Relaxed structures: Hg0.6875Mg0.3125Te/Cd0.5625Mg0.4375Te on CdTe(001)

Each layer is strained to the substrate's lattice, and an alloy is one quasirandom cell.

A superlattice of the two layers (Cd13Hg18Mg17Te48), relaxed in r2SCAN:
96
Lattice="9.232 0 0 0 9.232 0 0 0 38.7829" pbc="T T T"
Hg 0 4.621 0.782
Hg 4.618 4.626 0.781
Mg 4.612 9.227 0.802
Hg 9.227 9.227 0.789
Te 2.308 4.611 2.419
Te 6.926 4.614 2.422
Te 2.328 9.228 2.403
Te 6.895 9.23 2.404
Hg 2.311 2.297 4.057
Hg 6.916 2.3 4.056
Hg 2.309 6.924 4.053
Hg 6.914 6.927 4.052
Te 4.615 2.321 5.713
Te 9.229 2.304 5.689
Te 4.614 6.892 5.706
Te 9.226 6.924 5.68
Mg 4.624 4.608 7.307
Hg 9.227 4.616 7.327
Hg 4.626 9.22 7.321
Hg 9.224 9.227 7.322
Te 2.349 4.649 8.921
Te 6.879 4.621 8.947
Te 2.309 9.194 8.952
Te 6.926 9.23 8.988
Hg 2.333 2.312 10.535
Mg 6.92 2.325 10.516
Mg 6.912 6.912 10.536
Mg 2.318 6.908 10.554
Te 9.209 2.313 12.111
Te 9.228 6.924 12.085
Te 4.618 6.968 12.123
Te 4.665 2.275 12.156
Hg 4.62 4.628 13.749
Hg 9.231 4.623 13.749
Mg 4.61 9.226 13.759
Hg 9.224 9.229 13.751
Te 2.328 0 15.36
Te 6.891 0.003 15.365
Te 2.308 4.617 15.38
Te 6.927 4.622 15.39
Hg 2.31 2.301 17.015
Hg 6.915 2.304 17.018
Hg 2.31 6.93 17.012
Hg 6.914 6.937 17.017
Te 9.229 6.933 18.647
Te 4.612 2.328 18.678
Te 9.23 2.308 18.652
Te 4.613 6.902 18.675
Cd 9.227 0.003 20.284
Mg 4.62 4.616 20.268
Cd 9.221 4.623 20.279
Cd 4.621 9.229 20.277
Te 6.888 4.616 21.892
Te 2.336 4.65 21.868
Te 2.308 9.211 21.916
Te 6.923 9.23 21.935
Cd 2.311 2.327 23.496
Mg 6.925 2.318 23.476
Mg 2.307 6.917 23.495
Mg 6.922 6.913 23.483
Te 4.654 2.34 25.095
Te 9.198 2.342 25.09
Te 4.618 6.886 25.059
Te 9.228 6.884 25.056
Mg 4.624 4.623 26.695
Mg 9.225 4.623 26.695
Cd 4.626 9.219 26.673
Cd 9.224 9.22 26.671
Te 2.309 4.616 28.246
Te 6.924 4.654 28.273
Te 2.309 9.228 28.298
Te 6.924 9.204 28.328
Cd 2.313 2.321 29.91
Cd 6.918 2.329 29.898
Cd 2.315 6.907 29.919
Mg 6.919 6.912 29.909
Te 9.229 2.317 31.534
Te 4.65 6.885 31.525
Te 9.201 6.916 31.505
Te 4.618 2.338 31.553
Cd 4.625 9.22 33.132
Cd 9.224 9.223 33.143
Mg 4.622 4.62 33.151
Cd 9.219 4.625 33.173
Te 2.341 4.65 34.752
Te 6.884 4.619 34.786
Te 2.311 9.197 34.763
Te 6.922 9.229 34.798
Mg 6.911 2.312 36.348
Cd 2.323 2.311 36.352
Mg 2.319 6.92 36.368
Mg 6.91 6.922 36.363
Te 9.208 2.307 37.926
Te 9.23 6.924 37.906
Te 4.615 6.97 37.947
Te 4.645 2.266 37.97
